Relaxed structures: Ir(001) on CuAlO2(01−12) (delafossite structure)

The metal film is strained to fit the substrate, and the learned potential PET-MAD placed it. DFT then relaxed the substrate's upper half and the film's two nearest planes, with the rest of the film rigid.

The interface (16 Al, 16 Cu, 36 Ir and 32 O atoms), relaxed in r2SCAN+rVV10:
100
Lattice="5.6711 5.8723 0 -5.6711 5.8723 0 0 0 26.975" pbc="T T F"
O -2.836 3.139 5.5
O -0.001 3.139 5.5
O 2.835 3.139 5.5
O -0.001 9.011 5.5
Cu 0 1.36 6.016
Cu -2.836 7.232 6.016
Cu 0 7.232 6.016
Cu 2.835 7.232 6.016
Al -1.418 4.103 6.074
Al 1.417 4.103 6.074
Al -1.418 9.975 6.074
Al 1.417 9.975 6.074
O -2.836 5.404 6.423
O 0 5.404 6.423
O 2.835 5.404 6.423
O 0 11.276 6.423
O -1.418 3.844 7.895
O 1.417 3.844 7.895
O -1.418 9.716 7.895
O 1.417 9.716 7.895
Al -2.836 5.018 8.34
Al 0 5.018 8.34
Al 2.835 5.018 8.34
Al 0 10.89 8.34
Cu -1.418 2.053 8.383
Cu 1.418 2.053 8.383
Cu -1.418 7.926 8.383
Cu 1.418 7.926 8.383
O -4.253 6.143 8.871
O -1.418 6.143 8.871
O 1.418 6.143 8.871
O 4.253 6.143 8.871
O -2.848 4.537 10.209
O 0.005 4.525 10.197
O 2.852 4.552 10.222
O -0.002 10.436 10.232
Cu 0.006 2.743 10.645
Al -4.256 5.704 10.734
Al -1.419 5.655 10.709
Al 1.428 5.661 10.728
Al 4.258 5.722 10.75
Cu -2.81 8.629 10.65
Cu 0.006 8.638 10.681
Cu 2.808 8.626 10.675
O 0.013 6.834 11.13
O 0.009 1.008 11.248
O -2.834 6.853 11.159
O 2.826 6.867 11.225
O -4.23 5.329 12.618
O -1.414 5.269 12.572
O 1.408 5.289 12.6
O 4.259 5.337 12.629
Al -0.019 6.474 12.948
Al -2.785 6.526 13.008
Al 0.022 0.678 13.14
Al 2.792 6.51 13.096
Cu -1.35 9.425 13.1
Cu 1.379 9.429 13.188
O -1.368 7.631 13.314
O -1.466 1.785 13.514
O 1.518 1.785 13.522
O 1.308 7.616 13.518
Cu -1.632 3.803 13.906
Cu 1.861 3.806 13.886
Ir -1.677 1.805 15.622
Ir 0.225 7.645 15.624
Ir -3.647 7.675 15.61
Ir -3.604 3.824 15.699
Ir -5.496 5.711 15.735
Ir -1.724 5.695 15.689
Ir 2.119 5.685 15.704
Ir -1.691 9.681 15.668
Ir 0.174 3.802 15.772
Ir -1.685 7.683 17.433
Ir 0.177 1.805 17.54
Ir 2.089 3.72 17.543
Ir 0.189 5.743 17.544
Ir 3.966 5.732 17.533
Ir -3.586 5.757 17.528
Ir 2.083 7.678 17.485
Ir 0.186 9.601 17.533
Ir -1.715 3.742 17.551
Ir -1.703 1.805 19.45
Ir -3.593 3.762 19.45
Ir 0.188 3.762 19.45
Ir -5.483 5.72 19.45
Ir -1.703 5.72 19.45
Ir 2.078 5.72 19.45
Ir -3.593 7.677 19.45
Ir 0.188 7.677 19.45
Ir -1.703 9.635 19.45
Ir 0.188 1.805 21.367
Ir -1.703 3.762 21.367
Ir 2.078 3.762 21.367
Ir -3.593 5.72 21.367
Ir 0.188 5.72 21.367
Ir 3.969 5.72 21.367
Ir -1.703 7.677 21.367
Ir 2.078 7.677 21.367
Ir 0.188 9.635 21.367

The substrate's slab alone (16 Al, 16 Cu and 32 O atoms), relaxed in r2SCAN+rVV10:
64
Lattice="5.6711 5.8723 0 -5.6711 5.8723 0 0 0 26.975" pbc="T T F"
O -2.836 3.139 5.5
O -0.001 3.139 5.5
O 2.835 3.139 5.5
O -0.001 9.011 5.5
Cu 0 1.36 6.016
Cu -2.836 7.232 6.016
Cu 0 7.232 6.016
Cu 2.835 7.232 6.016
Al -1.418 4.103 6.074
Al 1.417 4.103 6.074
Al -1.418 9.975 6.074
Al 1.417 9.975 6.074
O -2.836 5.404 6.423
O 0 5.404 6.423
O 2.835 5.404 6.423
O 0 11.276 6.423
O -1.418 3.844 7.895
O 1.417 3.844 7.895
O -1.418 9.716 7.895
O 1.417 9.716 7.895
Al -2.836 5.018 8.34
Al 0 5.018 8.34
Al 2.835 5.018 8.34
Al 0 10.89 8.34
Cu -1.418 2.053 8.383
Cu 1.418 2.053 8.383
Cu -1.418 7.926 8.383
Cu 1.418 7.926 8.383
O -4.253 6.143 8.871
O -1.418 6.143 8.871
O 1.418 6.143 8.871
O 4.253 6.143 8.871
O -2.836 4.543 10.214
O 0 4.543 10.214
O 2.835 4.543 10.214
O 0 10.415 10.214
Cu 0 2.759 10.691
Al -4.254 5.666 10.732
Al -1.418 5.666 10.732
Al 1.417 5.666 10.732
Al 4.253 5.666 10.732
Cu -2.836 8.632 10.691
Cu 0 8.631 10.691
Cu 2.835 8.631 10.691
O 0 0.969 11.174
O -2.836 6.841 11.174
O 0 6.841 11.174
O 2.835 6.841 11.174
O -4.254 5.286 12.651
O -1.418 5.286 12.651
O 1.417 5.286 12.651
O 4.253 5.286 12.651
Al 0 0.713 12.997
Al -2.836 6.585 12.997
Al 0 6.585 12.997
Al 2.835 6.585 12.997
Cu -1.418 3.457 13.057
Cu 1.417 3.457 13.057
Cu -1.418 9.329 13.057
Cu 1.417 9.329 13.057
O -1.418 1.678 13.57
O 1.417 1.678 13.57
O -1.418 7.55 13.57
O 1.417 7.55 13.57

The strained film alone (36 Ir atoms), relaxed in r2SCAN+rVV10:
36
Lattice="5.6711 5.8723 0 -5.6711 5.8723 0 0 0 26.975" pbc="T T F"
Ir -0.193 2.41 15.808
Ir -2.083 4.368 15.808
Ir 1.697 4.368 15.808
Ir -3.974 6.325 15.808
Ir -0.193 6.325 15.808
Ir 3.588 6.325 15.808
Ir -2.083 8.283 15.808
Ir 1.697 8.283 15.808
Ir -0.193 10.24 15.808
Ir -0.192 0.453 17.619
Ir -2.082 2.411 17.619
Ir 1.698 2.411 17.619
Ir -3.973 4.368 17.619
Ir -0.192 4.368 17.619
Ir 3.589 4.368 17.619
Ir -2.082 6.326 17.619
Ir 1.698 6.325 17.619
Ir -0.192 8.283 17.619
Ir -0.192 2.412 19.549
Ir -2.082 4.369 19.549
Ir 1.699 4.369 19.549
Ir -3.973 6.327 19.549
Ir -0.192 6.327 19.549
Ir 3.589 6.327 19.549
Ir -2.082 8.284 19.549
Ir 1.699 8.284 19.549
Ir -0.192 10.242 19.549
Ir -0.192 0.454 21.467
Ir -2.082 2.412 21.467
Ir 1.699 2.412 21.467
Ir -3.973 4.369 21.467
Ir -0.192 4.369 21.467
Ir 3.589 4.369 21.467
Ir -2.082 6.327 21.467
Ir 1.699 6.327 21.467
Ir -0.192 8.284 21.467
